Relaxed structures from a DFT study of these cases:
- an O vacancy with added NH near the interface of amorphous Al2O3 on amorphous InGaZn4O7
- an O vacancy near the interface of amorphous Al2O3 on amorphous InGaZn4O7

They can include metastable forms and reference structures, such as a clean host or a free molecule. Learned potentials proposed many of the starting structures, and made any amorphous part.

A periodic cell (Al52Ga11HIn11NO154Zn44, charge +2), relaxed in r2SCAN:
274
Lattice="11 0 0 0 11 0 0 0 25.5228" pbc="T T T"
Al 3.612 1.35 0.024
Zn 3.546 4.391 0.051
Zn 0.548 1.339 0.204
O 5.51 3.915 0.172
O 8.531 7.728 0.167
Al 10.662 4.574 0.363
Zn 2.217 6.963 0.387
Zn 5.071 8.625 0.382
Ga 6.629 0.481 0.521
Zn 10.485 7.883 0.452
O 6.976 9.708 0.589
In 7.528 5.798 0.662
O 3.187 8.832 0.789
Zn 8.602 2.301 1.412
O 2.973 5.592 1.445
O 5.994 7.184 1.436
O 3.937 1.875 1.686
O 10.411 1.556 1.832
O 6.862 1.355 2.123
O 7.751 3.978 2.066
O 0.863 7.584 2.103
In 7.729 8.434 2.13
O 10.836 4.462 2.157
In 5.696 3.188 2.269
Zn 4.445 6.506 2.385
Zn 1.347 5.681 2.599
O 8.702 6.598 2.585
Zn 2.354 8.875 2.625
Zn 10.667 10.886 2.766
Ga 3.044 0.951 3.026
O 9.527 9.341 2.98
O 1.653 10.675 3.014
Zn 0.328 2.764 3.178
O 4.869 4.869 3.326
Zn 10.474 7.656 3.526
In 8.951 4.802 3.636
O 3.78 7.892 3.632
O 6.947 9.566 3.676
Zn 6.309 0.607 3.846
O 2.157 2.409 3.826
O 4.386 10.971 3.807
O 5.478 2.497 4.381
Zn 5.246 8.949 4.429
O 1.95 5.441 4.466
Ga 8.649 9.989 4.633
O 10.206 3.355 4.728
In 3.444 3.829 4.66
O 10.286 0.15 4.794
Zn 5.756 5.74 4.826
O 0.949 8.384 4.856
Zn 1.08 10.343 5.046
O 9.966 6.311 5.065
Zn 2.619 7.269 5.099
O 7.575 4.991 5.275
O 7.666 0.427 5.36
O 6.377 7.371 5.571
Zn 4.266 0.529 5.671
In 0.382 4.81 5.773
Zn 9.432 1.561 5.908
Ga 8.152 6.832 5.917
O 8.928 8.644 5.882
O 4.663 4.646 6.098
O 2.409 0.199 6.178
In 6.456 3.227 6.173
O 4.99 9.733 6.205
In 10.8 7.949 6.597
O 1.834 3.556 6.691
O 3.279 7.645 6.871
Zn 6.601 10.783 6.869
O 5.377 1.449 7.012
Zn 1.509 1.642 6.972
O 8.219 2.46 7.154
Zn 5.342 8.1 7.207
Zn 2.88 9.566 7.36
O 0.588 6.138 7.467
O 10.72 1.442 7.605
O 8.73 6.804 7.75
O 0.886 9.298 7.677
Zn 4.701 5.123 7.969
O 6.267 4.02 8.223
Zn 2.324 6.816 8.303
O 6.712 9.626 8.399
Zn 4.237 1.169 8.543
Ga 2.005 3.813 8.54
O 5.64 6.747 8.538
Zn 9.735 2.839 8.551
Zn 0.094 10.784 8.576
Zn 7.028 2.327 8.771
Zn 7.341 5.567 8.845
O 2.586 2.097 8.934
O 3.842 10.289 8.931
Zn 10.296 5.707 8.976
In 8.261 8.452 9.037
O 3.158 5.083 9.153
O 8.853 4.439 9.394
O 0.448 3.957 9.484
O 9.507 10.037 9.587
O 5.694 1.402 9.9
O 2.519 7.539 10.041
Zn 5.673 10.236 10.033
O 8.603 1.997 10.097
O 1.135 10.9 10.255
O 7.563 7.048 10.42
O 10.553 7.05 10.36
Zn 5.548 7.27 10.379
Ga 8.561 0.269 10.693
In 2.831 9.573 10.664
In 2.112 1.647 10.949
Ga 8.479 3.644 11.129
Zn 3.502 5.194 11.181
Ga 1.17 7.147 11.204
O 4.774 8.854 11.217
Zn 10.75 9.737 11.222
O 7.156 10.346 11.3
Ga 5.46 2.47 11.351
O 6.667 3.88 11.376
Zn 0.423 4.342 11.416
O 3.773 3.249 11.622
Zn 9.013 6.913 11.712
O 3.43 0.314 11.841
O 9.634 4.89 11.932
O 4.991 6.161 11.981
O 9.759 0.198 12.102
O 1.254 8.767 12.076
O 0.694 2.558 12.197
O 1.709 5.648 12.244
O 9.371 8.619 12.608
Zn 6.536 5.295 12.777
Zn 4.836 7.921 12.902
Ga 10.159 1.71 12.957
O 8.561 2.631 12.968
Zn 7.752 9.624 12.985
O 5.654 1.597 13.077
Al 4.104 0.636 13.41
Zn 10.977 8.734 13.641
Zn 4.234 3.486 13.653
O 8.03 6.197 13.698
Zn 9.746 5.319 13.835
Ga 7.117 2.334 14.101
O 3.116 7.524 14.052
O 6.358 8.392 14.066
O 3.205 1.871 14.225
Zn 1.464 2.591 14.207
Al 1.666 5.822 14.231
O 6.194 3.99 14.289
O 0.142 6.894 14.264
O 4.195 10.091 14.355
O 0.352 4.354 14.479
O 10.941 1.423 14.553
O 7.184 10.731 14.564
N 3.231 4.801 14.653
H 3.645 6.978 14.691
O 1.217 9.815 14.726
Al 7.515 7.327 14.991
Al 2.802 9.09 14.961
Al 5.783 9.819 15.227
Al 0.254 0.056 15.57
O 4.142 5.623 15.636
O 7.822 1.918 15.808
O 8.979 7.819 15.934
O 9.629 10.433 15.919
Al 8.053 0.204 16.008
Al 5.986 4.679 15.97
O 1.626 6.146 16.131
O 6.515 6.397 16.091
Al 0.004 6.963 16.066
O 1.624 3.095 16.314
Al 3.182 3.97 16.334
Al 0.084 4.089 16.254
O 4.81 3.251 16.375
O 5.381 0.171 16.569
O 3.08 8.475 16.568
O 6.345 8.886 16.641
O 10.104 5.572 16.65
O 7.499 4.242 16.888
Al 9.603 9.055 17.029
O 0.869 0.455 17.086
O 0.262 8.409 17.058
O 10.007 3.101 17.199
Al 4.989 1.739 17.28
Al 3.165 6.434 17.313
Al 8.092 2.651 17.477
Al 1.606 1.874 17.623
Al 8.615 5.39 17.613
Al 6.261 7.399 17.691
O 7.733 10.9 17.74
O 2.999 4.693 17.917
Al 1.858 8.741 17.853
O 3.326 1.509 17.95
Al 6.075 10.185 17.983
O 4.852 6.442 18.227
O 6.343 2.362 18.288
O 7.665 6.596 18.49
O 2.293 7.231 18.611
O 9.467 9.456 18.731
O 8.939 1.874 18.924
O 2.234 10.072 18.893
O 1.134 2.902 18.967
O 5.786 8.744 19.001
Al 10.256 3.119 19.106
O 9.112 4.573 19.148
Al 8.957 0.147 19.252
O 5.141 0.178 19.315
Al 3.368 0.351 19.32
Al 2.511 4.178 19.553
Al 5.793 3.114 19.767
O 6.406 4.743 20.034
O 1.074 5.284 20.046
Al 5.108 5.953 19.951
O 3.974 3.092 20.095
Al 9.98 8.525 20.105
Al 8.087 5.655 20.171
O 0.7 8.428 20.176
O 10.686 0.263 20.299
Al 1.954 6.971 20.332
O 9.226 7.039 20.438
Al 1.183 10.155 20.48
O 3.512 5.572 20.575
Al 4.971 8.639 20.571
O 7.772 10.839 20.564
O 2.462 0.435 20.839
Al 6.128 0.358 20.908
O 10.507 3.039 20.941
O 3.25 8.338 20.976
O 5.797 7.141 21.117
O 5.928 2.087 21.188
Al 0.533 4.38 21.436
O 5.272 9.986 21.64
Al 10.731 1.447 21.692
O 9.52 9.198 21.68
Al 4.265 2.624 21.861
O 2.167 3.774 22.009
O 8.355 5.55 22.027
O 1.795 6.622 22.132
Al 8.998 7.296 22.196
Al 8.405 10.489 22.251
O 0.946 10.07 22.403
O 9.221 1.138 22.545
Al 3.261 5.335 22.496
Al 2.342 0.33 22.632
O 3.967 1.147 22.794
O 4.692 4.095 22.802
Al 2.937 8.069 22.753
O 1.057 1.636 22.946
O 6.819 0.315 22.973
O 10.761 4.804 22.98
O 7.591 7.954 22.971
O 4.185 6.828 23.122
Al 5.945 7.211 23.053
O 10.409 7.48 23.279
O 7.524 3.382 23.399
Al 8.927 4.581 23.354
Al 10.595 9.301 23.404
Al 5.052 10.546 23.394
O 3.25 9.834 23.496
Al 7.871 1.664 23.558
Al 0.796 6.348 23.672
Al 1.631 3.275 23.776
O 8.938 9.939 23.921
Al 6.013 4.227 23.996
O 2.259 5.086 24.078
O 5.729 8.856 24.092
O 6.516 5.888 24.187
O 1.917 7.852 24.23
Al 7.669 8.87 24.556
O 3.023 2.745 24.742
Al 2.102 9.559 25.02
O 5.039 0.4 25.088
O 0.394 3.166 25.123
O 9.052 4.721 25.137
O 0.278 9.517 25.117
O 7.989 1.466 25.279
O 0.323 6.138 25.44
O 2.162 0.323 25.472

A periodic cell (Al52Ga11HIn11NO154Zn44, charge +1, net moment 1 μB), relaxed in r2SCAN:
274
Lattice="11 0 0 0 11 0 0 0 25.5228" pbc="T T T"
Zn 3.545 4.378 0.048
Al 3.617 1.349 0.052
Zn 0.553 1.331 0.213
O 5.503 3.885 0.175
O 8.557 7.741 0.173
Al 10.678 4.564 0.352
Zn 2.234 6.979 0.414
Zn 10.509 7.894 0.446
Zn 5.089 8.631 0.401
Ga 6.643 0.491 0.52
O 6.999 9.72 0.587
In 7.561 5.807 0.676
O 3.208 8.845 0.803
Zn 8.619 2.297 1.425
O 2.988 5.587 1.44
O 6.016 7.188 1.437
O 3.946 1.873 1.708
O 10.424 1.549 1.839
O 6.874 1.361 2.124
O 7.76 3.975 2.069
O 10.851 4.455 2.144
O 0.885 7.592 2.091
In 7.754 8.444 2.126
In 5.702 3.186 2.272
Zn 4.462 6.506 2.377
Zn 1.351 5.681 2.584
O 8.706 6.594 2.567
Zn 2.371 8.894 2.646
Zn 10.734 10.886 2.797
O 9.553 9.356 2.952
Ga 3.061 0.945 3.063
O 1.683 10.675 3.05
Zn 0.34 2.76 3.171
O 4.879 4.868 3.319
Zn 10.492 7.673 3.523
In 8.956 4.808 3.635
O 3.814 7.901 3.617
O 6.967 9.58 3.657
Zn 6.328 0.608 3.849
O 2.165 2.42 3.821
O 4.418 10.97 3.822
O 5.48 2.498 4.39
O 1.964 5.453 4.444
Zn 5.274 8.955 4.44
Ga 8.668 10.012 4.6
O 10.212 3.356 4.713
In 3.445 3.834 4.655
O 10.308 0.16 4.793
Zn 5.753 5.754 4.817
O 0.948 8.374 4.834
O 9.969 6.3 5.036
Zn 2.623 7.289 5.061
Zn 1.054 10.326 5.213
O 7.693 0.44 5.349
O 7.575 5.007 5.267
O 6.372 7.38 5.557
Zn 4.347 0.538 5.697
In 0.391 4.82 5.741
O 8.94 8.637 5.799
Zn 9.458 1.577 5.894
Ga 8.146 6.859 5.905
O 4.66 4.663 6.083
O 2.489 0.256 6.178
In 6.474 3.245 6.159
O 5.104 9.766 6.211
In 10.78 7.962 6.582
O 1.85 3.582 6.662
O 3.302 7.737 6.804
Zn 6.697 10.777 6.911
Zn 1.542 1.656 6.984
O 5.455 1.458 7.051
O 8.233 2.476 7.124
Zn 5.395 8.147 7.227
O 0.601 6.173 7.414
O 0.8 9.531 7.426
Zn 2.862 9.602 7.396
O 10.746 1.492 7.594
O 8.738 6.867 7.727
Zn 4.705 5.116 7.953
O 6.267 4.032 8.203
Zn 2.387 6.795 8.174
O 6.838 9.592 8.43
Zn 9.72 2.867 8.512
Ga 1.985 3.838 8.513
O 5.603 6.756 8.528
Zn 4.254 1.193 8.551
Zn 0.092 10.849 8.638
Zn 7.002 2.314 8.729
Zn 7.312 5.634 8.813
O 2.613 2.152 8.932
Zn 10.243 5.727 8.877
O 3.883 10.315 8.913
O 3.132 5.14 9.106
In 8.43 8.479 9.2
O 8.809 4.475 9.302
O 0.41 4.029 9.409
O 2.301 7.836 9.738
O 9.574 10.154 9.715
O 5.721 1.372 9.911
Zn 5.744 10.214 10.025
O 8.562 2.05 10.062
O 10.334 7.195 10.164
O 1.192 0.01 10.276
O 7.536 7.055 10.446
Zn 5.558 7.297 10.375
In 2.871 9.643 10.675
Ga 8.566 0.37 10.788
Ga 0.993 7.364 10.888
In 2.177 1.733 11.001
Ga 8.431 3.711 11.028
Zn 3.51 5.124 11.102
O 4.781 8.86 11.213
O 6.622 3.916 11.322
O 7.217 10.314 11.328
Ga 5.475 2.457 11.353
Zn 0.407 4.395 11.357
Zn 10.828 10.086 11.465
O 3.785 3.216 11.579
O 9.612 4.943 11.829
Zn 8.971 6.92 11.786
O 3.481 0.327 11.852
O 1.68 5.867 11.862
O 4.917 6.163 11.917
O 1.171 8.809 12.015
O 9.732 0.48 12.202
O 0.773 2.688 12.208
Zn 6.402 5.285 12.748
O 9.412 8.603 12.707
Zn 4.829 7.903 12.944
O 5.744 1.555 13.043
O 8.484 2.785 12.964
Zn 7.782 9.602 13.03
Ga 10.217 2.03 13.138
Al 4.246 0.527 13.395
Al 2.064 6.221 13.644
O 7.955 6.157 13.614
H 1.935 4.029 13.676
Zn 0.035 8.536 13.704
Zn 4.234 3.442 13.82
Zn 9.272 4.825 13.78
O 3.104 7.61 13.814
Ga 7.088 2.382 14.121
O 6.39 8.329 14.099
N 2.669 4.558 14.16
O 3.416 1.709 14.316
O 6.122 4.03 14.317
O 4.27 9.998 14.346
O 0.128 1.087 14.397
O 10.53 3.651 14.431
O 0.507 6.737 14.373
Zn 1.654 2.16 14.506
O 7.221 10.654 14.61
O 1.262 9.612 14.836
Al 2.887 8.938 14.934
Al 7.577 7.275 14.97
Al 5.819 9.757 15.266
Al 0.315 10.888 15.601
O 7.807 1.882 15.774
O 9.04 7.761 15.86
Al 8.119 0.171 16.009
O 4.297 5.698 16.005
O 9.68 10.357 16.01
Al 10.772 3.765 16.14
Al 2.974 4.415 16.1
Al 5.853 4.758 16.058
Al 0.238 6.678 16.13
O 4.569 3.29 16.238
O 6.758 6.366 16.21
O 1.515 3.188 16.262
O 1.823 5.888 16.465
O 5.33 0.157 16.574
O 10.108 5.396 16.585
O 3.149 8.378 16.58
O 6.388 8.897 16.709
O 0.937 0.543 17.019
O 7.407 4.156 16.95
Al 9.685 8.894 17.013
Al 4.838 1.788 17.115
O 0.322 8.185 17.111
O 9.871 2.845 17.27
Al 3.477 6.531 17.387
Al 7.959 2.535 17.531
Al 8.55 5.365 17.54
Al 1.62 1.978 17.604
O 7.725 0.012 17.751
Al 6.393 7.431 17.783
Al 1.915 8.656 17.868
O 3.294 1.527 17.97
O 3.019 4.687 17.979
Al 6.073 10.237 18.001
O 6.178 2.333 18.204
O 5.014 6.479 18.41
O 7.78 6.606 18.553
O 2.482 7.237 18.684
O 9.456 9.417 18.695
O 2.212 10.058 18.844
O 1.089 2.937 18.974
O 8.765 1.903 19.113
Al 10.177 3.07 19.13
O 9.16 4.577 19.094
O 5.91 8.785 19.064
Al 8.927 0.137 19.256
Al 3.35 0.334 19.282
O 5.107 0.132 19.358
Al 2.494 4.165 19.639
Al 5.778 3.082 19.727
O 3.973 3.093 20.117
O 6.461 4.687 20.058
O 1.103 5.325 20.073
Al 5.184 5.915 20.08
O 0.727 8.421 20.146
Al 9.998 8.501 20.086
Al 8.174 5.626 20.158
O 10.675 0.267 20.265
Al 2.009 6.982 20.362
Al 1.177 10.154 20.442
O 9.336 6.987 20.478
O 3.559 5.556 20.641
Al 5.018 8.63 20.588
O 7.757 10.778 20.573
O 2.454 0.419 20.808
Al 6.118 0.326 20.906
O 10.494 3.048 20.963
O 3.294 8.339 21.013
O 5.948 2.062 21.159
O 5.841 7.141 21.189
Al 0.506 4.407 21.435
Al 10.735 1.441 21.68
O 9.531 9.183 21.664
O 5.298 9.961 21.682
Al 4.321 2.604 21.861
O 2.14 3.789 21.993
O 8.356 5.545 22.031
O 1.822 6.641 22.159
Al 9.026 7.289 22.208
Al 8.409 10.471 22.247
O 0.948 10.07 22.375
O 9.231 1.12 22.534
Al 3.271 5.327 22.518
Al 2.353 0.315 22.599
O 3.981 1.13 22.77
O 4.704 4.072 22.819
Al 2.97 8.063 22.782
O 1.073 1.621 22.928
O 6.832 0.313 22.997
O 10.755 4.828 22.986
O 7.623 7.941 23.004
Al 5.97 7.207 23.092
O 4.205 6.811 23.17
O 10.432 7.491 23.297
O 7.535 3.37 23.406
Al 8.927 4.582 23.36
Al 10.616 9.308 23.395
Al 5.067 10.544 23.409
O 3.253 9.841 23.511
Al 7.895 1.653 23.561
Al 0.813 6.352 23.685
Al 1.638 3.255 23.759
O 8.96 9.941 23.914
Al 6.027 4.211 24.014
O 2.263 5.065 24.081
O 5.746 8.851 24.111
O 6.541 5.87 24.211
O 1.939 7.853 24.257
Al 7.694 8.879 24.566
O 3.025 2.724 24.737
Al 2.119 9.567 25.036
O 5.045 0.406 25.097
O 0.394 3.151 25.103
O 9.063 4.717 25.142
O 0.296 9.533 25.107
O 8.015 1.466 25.285
O 0.338 6.134 25.447
O 2.171 0.321 25.515

A periodic cell (Al52Ga11HIn11NO154Zn44, charge +2), relaxed in HSE06:
274
Lattice="11 0 0 0 11 0 0 0 25.5228" pbc="T T T"
Zn 3.527 4.381 0.05
O 8.534 7.766 0.147
Zn 0.539 1.355 0.187
O 5.495 3.924 0.182
Al 10.661 4.592 0.328
Zn 5.069 8.648 0.34
Zn 2.194 6.994 0.385
Zn 10.483 7.915 0.433
Ga 6.62 0.496 0.485
O 6.967 9.722 0.544
In 7.55 5.834 0.674
O 3.179 8.853 0.754
Zn 8.597 2.299 1.407
O 2.971 5.615 1.416
O 5.989 7.21 1.395
O 3.924 1.879 1.655
O 10.418 1.564 1.821
O 6.845 1.357 2.092
O 7.759 3.977 2.066
O 10.852 4.482 2.114
O 0.864 7.602 2.091
In 7.724 8.46 2.094
In 5.712 3.2 2.261
Zn 4.45 6.522 2.36
O 8.637 6.592 2.541
Zn 1.353 5.693 2.58
Zn 2.369 8.903 2.602
Zn 10.671 10.901 2.772
Ga 3.048 0.978 3.018
O 9.52 9.347 2.952
O 1.662 10.696 3.015
Zn 0.329 2.799 3.156
O 4.874 4.886 3.303
Zn 10.492 7.695 3.533
In 8.939 4.827 3.626
O 3.786 7.91 3.613
O 6.948 9.568 3.644
O 4.384 0.018 3.815
Zn 6.303 0.631 3.838
O 2.175 2.447 3.804
O 5.522 2.538 4.357
Zn 5.271 8.937 4.438
O 1.958 5.455 4.452
In 3.457 3.861 4.622
Ga 8.635 9.985 4.609
O 10.212 3.402 4.693
O 10.268 0.147 4.781
Zn 5.765 5.726 4.828
O 0.944 8.395 4.859
O 9.966 6.32 5.021
Zn 2.623 7.297 5.084
Zn 1.065 10.352 5.057
O 7.584 5.009 5.274
O 7.658 0.41 5.353
O 6.359 7.369 5.578
Zn 4.234 0.497 5.689
In 0.387 4.831 5.743
O 8.929 8.629 5.835
Zn 9.405 1.533 5.924
Ga 8.136 6.841 5.911
O 4.653 4.639 6.084
O 2.38 0.208 6.199
In 6.443 3.223 6.178
O 5 9.732 6.196
In 10.779 7.947 6.581
O 1.797 3.579 6.705
O 3.266 7.665 6.867
Zn 6.581 10.792 6.874
O 5.353 1.456 6.998
Zn 1.497 1.67 6.979
O 8.192 2.455 7.152
Zn 5.33 8.108 7.231
O 0.557 6.147 7.439
Zn 2.833 9.57 7.392
O 10.701 1.45 7.594
O 0.836 9.311 7.643
O 8.711 6.835 7.742
Zn 4.705 5.151 7.957
O 6.264 4.041 8.202
Zn 2.299 6.817 8.282
O 6.703 9.627 8.407
Ga 1.985 3.826 8.548
Zn 4.237 1.182 8.555
Zn 9.717 2.834 8.56
O 5.632 6.762 8.582
Zn 0.065 10.79 8.567
Zn 7.018 2.367 8.796
Zn 7.338 5.583 8.851
O 3.838 10.298 8.932
O 2.589 2.126 8.951
Zn 10.294 5.699 8.985
O 3.151 5.094 9.133
In 8.234 8.455 9.053
O 8.838 4.438 9.406
O 0.438 3.978 9.493
O 9.472 10.044 9.579
O 5.689 1.42 9.911
O 2.497 7.59 9.992
O 8.592 1.998 10.108
Zn 5.655 10.228 10.052
O 1.146 10.92 10.214
O 10.563 7.019 10.371
O 7.578 7.056 10.44
Zn 5.567 7.277 10.448
Ga 8.549 0.275 10.714
In 2.828 9.584 10.662
In 2.111 1.636 10.951
Ga 8.489 3.64 11.145
Zn 3.53 5.167 11.146
Ga 1.189 7.171 11.181
Zn 10.733 9.755 11.169
O 4.75 8.844 11.257
O 7.147 10.348 11.306
Ga 5.46 2.454 11.384
O 6.68 3.856 11.412
Zn 0.441 4.353 11.449
O 3.789 3.247 11.658
Zn 9.043 6.901 11.732
O 3.431 0.311 11.833
O 9.64 4.866 11.968
O 4.987 6.137 12.03
O 1.204 8.811 12.003
O 9.78 0.207 12.082
O 0.704 2.549 12.177
O 1.762 5.674 12.187
O 9.361 8.613 12.621
Zn 6.563 5.282 12.801
Ga 10.191 1.7 12.958
O 8.573 2.591 12.981
Zn 4.617 7.892 12.969
Zn 7.698 9.539 12.963
O 5.663 1.549 13.086
Al 4.104 0.579 13.413
Zn 0.004 8.786 13.61
Zn 4.185 3.403 13.717
O 8.061 6.156 13.743
Zn 9.814 5.284 13.887
O 2.88 7.573 13.912
H 4.114 5.769 14.05
Ga 7.122 2.294 14.086
O 6.324 8.317 14.066
O 3.209 1.825 14.205
Zn 1.482 2.639 14.233
Al 1.794 6.039 14.151
O 6.198 3.939 14.305
O 0.175 6.954 14.268
O 4.191 10.031 14.35
O 0.534 4.444 14.419
N 3.52 5.095 14.522
O 10.968 1.443 14.554
O 7.185 10.659 14.577
O 1.213 9.835 14.766
Al 2.767 8.993 14.925
Al 7.498 7.286 15.004
Al 5.779 9.731 15.204
Al 0.297 0.099 15.592
O 7.83 1.882 15.818
O 3.986 5.186 15.898
O 8.989 7.834 15.932
Al 8.064 0.168 15.984
Al 6.074 4.545 15.996
Al 10.891 7.007 16.019
O 9.661 10.461 15.951
O 6.488 6.29 16.076
O 1.921 3.207 16.2
Al 0.523 4.442 16.247
O 1.526 6.024 16.226
O 5.08 3.047 16.478
O 10.026 5.549 16.488
O 3.055 8.375 16.539
O 5.366 0.051 16.565
O 6.401 8.795 16.629
Al 3.468 3.568 16.87
O 7.582 4.139 16.926
Al 9.632 9.069 17.021
O 0.894 0.588 17.085
O 0.26 8.38 17.075
O 10.788 3.281 17.355
Al 3.121 6.29 17.359
Al 5.073 1.528 17.464
Al 7.886 2.506 17.531
Al 1.275 2.166 17.556
Al 8.655 5.355 17.581
Al 6.243 7.318 17.673
O 7.69 10.958 17.732
Al 1.886 8.696 17.837
O 3.331 1.745 17.869
Al 6.088 10.09 17.93
O 3.037 4.618 18.165
O 4.843 6.4 18.252
O 7.669 6.547 18.446
O 6.379 2.307 18.471
O 2.299 7.196 18.626
O 9.118 1.911 18.678
O 9.445 9.495 18.703
O 2.206 10.097 18.822
O 5.76 8.735 18.994
Al 10.377 3.214 19.124
O 9.16 4.587 19.117
Al 9.012 0.203 19.213
O 5.047 0.259 19.159
Al 3.207 0.505 19.204
O 1.291 2.771 19.232
Al 2.509 4.093 19.801
Al 5.808 3.148 19.884
Al 5.087 5.958 19.983
O 6.416 4.77 20.059
O 1.029 5.288 20.063
Al 8.112 5.662 20.134
O 0.682 8.447 20.143
Al 9.961 8.557 20.073
O 4.025 3.051 20.215
O 10.661 0.292 20.27
Al 1.918 6.965 20.335
O 9.203 7.072 20.398
Al 1.172 10.169 20.435
O 7.777 10.944 20.5
O 3.52 5.552 20.648
Al 4.932 8.647 20.557
O 2.45 0.425 20.801
Al 6.096 0.374 20.755
O 10.437 3.078 20.959
O 3.228 8.332 20.968
O 5.769 7.168 21.121
O 5.982 2.061 21.249
Al 0.461 4.424 21.462
O 9.47 9.224 21.63
O 5.269 10.043 21.55
Al 10.728 1.47 21.67
Al 4.344 2.585 21.943
O 2.115 3.819 21.961
O 8.368 5.566 21.987
O 1.778 6.634 22.129
Al 8.985 7.323 22.16
Al 8.386 10.531 22.217
O 0.913 10.101 22.359
O 9.215 1.161 22.524
Al 3.247 5.342 22.515
Al 2.326 0.324 22.591
Al 2.931 8.062 22.743
O 3.958 1.116 22.796
O 4.687 4.081 22.844
O 1.064 1.656 22.901
O 6.835 0.291 23.002
O 10.721 4.842 23
Al 5.938 7.217 23.05
O 7.586 7.949 22.964
O 4.177 6.824 23.134
O 10.404 7.511 23.227
Al 5.062 10.559 23.349
O 7.513 3.397 23.4
Al 8.887 4.623 23.356
Al 10.587 9.323 23.374
O 3.235 9.829 23.45
Al 7.865 1.672 23.544
Al 0.776 6.373 23.659
Al 1.621 3.281 23.751
O 8.944 9.953 23.879
Al 6.016 4.24 24.029
O 5.713 8.871 24.037
O 2.236 5.079 24.061
O 6.533 5.894 24.179
O 1.907 7.859 24.211
Al 7.673 8.895 24.522
O 3.013 2.744 24.71
Al 2.096 9.571 24.983
O 5.029 0.404 25.062
O 0.383 3.177 25.088
O 9.038 4.747 25.134
O 0.277 9.532 25.077
O 7.986 1.483 25.263
O 2.148 0.333 25.432
O 0.309 6.166 25.417
Al 3.602 1.348 25.52
